Relaxed structures: Ca2MgRh3

Films of Ca2MgRh3 with (10-10) faces were cut to different thicknesses. Each has the bulk's composition, and bare surfaces. Indices refer to the conventional cell of the ordered crystal (P63/mmc). The in-plane lattice was held at the bulk's, and all atoms relaxed.

Ca2MgRh3 (P63/mmc), relaxed in PBEsol:
{"group": "P6_3/mmc", "cell": {"a": 5.468, "c": 8.412}, "sites": [["Ca", "4f", "1/3", "2/3", 0.0694], ["Mg", "2a", 0, 0, 0], ["Rh", "6h", 0.1724, 0.3449, 0.75]]}

Ca2MgRh3 (P63/mmc), relaxed in r2SCAN+rVV10:
{"group": "P6_3/mmc", "cell": {"a": 5.503, "c": 8.367}, "sites": [["Ca", "4f", "1/3", "2/3", 0.0685], ["Mg", "2a", 0, 0, 0], ["Rh", "6h", 0.1727, 0.3454, 0.75]]}

The (10-10) surface of Ca2MgRh3 (P63/mmc), 4.7 Å film, relaxed in r2SCAN:
12
Lattice="5.5248 0 0 0 8.3987 0 0 0 16.2661" pbc="T T F"
Ca 0 0.194 6.343
Ca 0 4.005 6.343
Rh 2.762 2.1 6.362
Rh 1.213 6.299 7.944
Rh 4.312 6.299 7.944
Mg 2.762 0 8.133
Mg 2.762 4.199 8.133
Rh 1.213 2.1 8.323
Rh 4.312 2.1 8.323
Ca 0 4.394 9.923
Rh 2.762 6.299 9.904
Ca 0 8.204 9.923

The (10-10) surface of Ca2MgRh3 (P63/mmc), 4.7 Å film, relaxed in PBEsol:
12
Lattice="5.4678 0 0 0 8.4119 0 0 0 16.2661" pbc="T T F"
Ca 0 0.237 6.37
Rh 2.734 2.103 6.392
Ca 0 3.969 6.37
Rh 1.209 6.309 7.899
Rh 4.259 6.309 7.899
Mg 2.734 0 8.133
Mg 2.734 4.206 8.133
Rh 1.209 2.103 8.367
Rh 4.259 2.103 8.367
Ca 0 4.443 9.896
Rh 2.734 6.309 9.874
Ca 0 8.175 9.896

The (10-10) surface of Ca2MgRh3 (P63/mmc), 4.7 Å film, relaxed in r2SCAN+rVV10:
12
Lattice="5.5035 0 0 0 8.3667 0 0 0 16.2661" pbc="T T F"
Ca 0 0.194 6.339
Ca 0 3.989 6.339
Rh 2.752 2.092 6.361
Rh 1.211 6.275 7.939
Rh 4.292 6.275 7.939
Mg 2.752 0 8.133
Mg 2.752 4.183 8.133
Rh 1.211 2.092 8.327
Rh 4.292 2.092 8.327
Ca 0 4.377 9.927
Rh 2.752 6.275 9.905
Ca 0 8.173 9.927

The (10-10) surface of Ca2MgRh3 (P63/mmc), 9.5 Å film, relaxed in r2SCAN:
24
Lattice="5.5248 0 0 0 8.3987 0 0 0 21.0014" pbc="T T F"
Ca 0 0.362 6.435
Ca 0 3.837 6.435
Rh 2.762 2.1 6.544
Rh 1.287 6.299 7.61
Rh 4.237 6.299 7.61
Mg 2.762 4.222 8.003
Mg 2.762 8.376 8.003
Rh 1.365 2.1 8.841
Rh 4.16 2.1 8.841
Ca 0 4.753 9.78
Ca 0 7.845 9.78
Rh 2.762 6.299 9.917
Rh 0 2.1 11.084
Ca 2.762 0.554 11.222
Ca 2.762 3.646 11.222
Rh 1.397 6.299 12.16
Rh 4.128 6.299 12.16
Mg 0 0.023 12.999
Mg 0 4.177 12.999
Rh 1.475 2.1 13.391
Rh 4.05 2.1 13.391
Rh 0 6.299 14.458
Ca 2.762 4.561 14.566
Ca 2.762 8.037 14.566

The (10-10) surface of Ca2MgRh3 (P63/mmc), 9.5 Å film, relaxed in PBEsol:
24
Lattice="5.4678 0 0 0 8.4119 0 0 0 21.0014" pbc="T T F"
Ca 0 0.382 6.481
Ca 0 3.824 6.481
Rh 2.734 2.103 6.583
Rh 1.279 6.309 7.62
Rh 4.189 6.309 7.62
Mg 2.734 4.228 8.033
Mg 2.734 8.39 8.033
Rh 1.35 2.103 8.861
Rh 4.117 2.103 8.861
Ca 0 4.771 9.784
Ca 0 7.847 9.784
Rh 2.734 6.309 9.915
Rh 0 2.103 11.086
Ca 2.734 0.565 11.218
Ca 2.734 3.641 11.218
Rh 1.384 6.309 12.14
Rh 4.084 6.309 12.14
Mg 0 0.022 12.968
Mg 0 4.184 12.968
Rh 1.455 2.103 13.382
Rh 4.013 2.103 13.382
Rh 0 6.309 14.419
Ca 2.734 4.588 14.521
Ca 2.734 8.03 14.521

The (10-10) surface of Ca2MgRh3 (P63/mmc), 9.5 Å film, relaxed in r2SCAN+rVV10:
24
Lattice="5.5035 0 0 0 8.3667 0 0 0 21.0014" pbc="T T F"
Ca 0 0.357 6.433
Ca 0 3.826 6.433
Rh 2.752 2.092 6.554
Rh 1.284 6.275 7.611
Rh 4.219 6.275 7.611
Mg 2.752 4.204 8.012
Mg 2.752 8.346 8.012
Rh 1.357 2.092 8.847
Rh 4.146 2.092 8.847
Ca 0 4.735 9.78
Ca 0 7.815 9.78
Rh 2.752 6.275 9.914
Rh 0 2.092 11.088
Ca 2.752 0.551 11.221
Ca 2.752 3.632 11.221
Rh 1.394 6.275 12.154
Rh 4.109 6.275 12.154
Mg 0 0.021 12.989
Mg 0 4.162 12.989
Rh 1.468 2.092 13.39
Rh 4.036 2.092 13.39
Rh 0 6.275 14.447
Ca 2.752 4.54 14.569
Ca 2.752 8.01 14.569

The (10-10) surface of Ca2MgRh3 (P63/mmc), 14.2 Å film, relaxed in r2SCAN:
36
Lattice="5.5248 0 0 0 8.3987 0 0 0 25.7366" pbc="T T F"
Ca 0 0.327 6.369
Ca 0 3.872 6.369
Rh 2.762 2.1 6.577
Rh 1.29 6.299 7.563
Rh 4.234 6.299 7.563
Mg 2.762 4.22 8.004
Mg 2.762 8.378 8.004
Rh 1.297 2.1 8.785
Rh 4.228 2.1 8.785
Ca 0 4.744 9.714
Ca 0 7.854 9.714
Rh 2.762 6.299 9.838
Rh 0 2.1 11.14
Ca 2.762 0.583 11.259
Ca 2.762 3.616 11.259
Rh 1.39 6.299 12.063
Rh 4.135 6.299 12.063
Mg 0 0 12.868
Mg 0 4.199 12.868
Rh 1.39 2.1 13.674
Rh 4.135 2.1 13.674
Ca 2.762 4.783 14.478
Ca 2.762 7.815 14.478
Rh 0 6.299 14.597
Rh 2.762 2.1 15.898
Ca 0 0.545 16.022
Ca 0 3.655 16.022
Rh 1.297 6.299 16.952
Rh 4.228 6.299 16.952
Mg 2.762 0.021 17.732
Mg 2.762 4.179 17.732
Rh 1.29 2.1 18.174
Rh 4.234 2.1 18.174
Rh 2.762 6.299 19.16
Ca 0 4.526 19.368
Ca 0 8.072 19.368

The (10-10) surface of Ca2MgRh3 (P63/mmc), 14.2 Å film, relaxed in PBEsol:
36
Lattice="5.4678 0 0 0 8.4119 0 0 0 25.7366" pbc="T T F"
Ca 0 0.353 6.443
Ca 0 3.853 6.443
Rh 2.734 2.103 6.636
Rh 1.281 6.309 7.596
Rh 4.187 6.309 7.596
Mg 2.734 4.224 8.056
Mg 2.734 8.394 8.056
Rh 1.288 2.103 8.837
Rh 4.18 2.103 8.837
Ca 0 4.764 9.746
Ca 0 7.854 9.746
Rh 2.734 6.309 9.858
Rh 0 2.103 11.164
Ca 2.734 0.591 11.274
Ca 2.734 3.615 11.274
Rh 1.38 6.309 12.077
Rh 4.088 6.309 12.077
Mg 0 0 12.868
Mg 0 4.206 12.868
Rh 1.38 2.103 13.66
Rh 4.088 2.103 13.66
Ca 2.734 4.797 14.463
Ca 2.734 7.82 14.463
Rh 0 6.309 14.573
Rh 2.734 2.103 15.879
Ca 0 0.558 15.99
Ca 0 3.648 15.99
Rh 1.288 6.309 16.899
Rh 4.18 6.309 16.899
Mg 2.734 0.018 17.68
Mg 2.734 4.188 17.68
Rh 1.281 2.103 18.14
Rh 4.187 2.103 18.14
Rh 2.734 6.309 19.1
Ca 0 4.559 19.294
Ca 0 8.059 19.294

The (10-10) surface of Ca2MgRh3 (P63/mmc), 14.2 Å film, relaxed in r2SCAN+rVV10:
36
Lattice="5.5035 0 0 0 8.3667 0 0 0 25.7366" pbc="T T F"
Ca 0 0.323 6.376
Ca 0 3.86 6.376
Rh 2.752 2.092 6.596
Rh 1.287 6.275 7.575
Rh 4.216 6.275 7.575
Mg 2.752 4.203 8.023
Mg 2.752 8.347 8.023
Rh 1.291 2.092 8.802
Rh 4.212 2.092 8.802
Ca 0 4.725 9.724
Ca 0 7.825 9.724
Rh 2.752 6.275 9.848
Rh 0 2.092 11.151
Ca 2.752 0.583 11.265
Ca 2.752 3.601 11.265
Rh 1.383 6.275 12.065
Rh 4.121 6.275 12.065
Mg 0 0 12.868
Mg 0 4.183 12.868
Rh 1.383 2.092 13.672
Rh 4.121 2.092 13.672
Ca 2.752 4.766 14.472
Ca 2.752 7.784 14.472
Rh 0 6.275 14.586
Rh 2.752 2.092 15.888
Ca 0 0.542 16.013
Ca 0 3.642 16.013
Rh 1.291 6.275 16.935
Rh 4.212 6.275 16.935
Mg 2.752 0.019 17.714
Mg 2.752 4.164 17.714
Rh 1.287 2.092 18.162
Rh 4.216 2.092 18.162
Rh 2.752 6.275 19.141
Ca 0 4.507 19.361
Ca 0 8.043 19.361
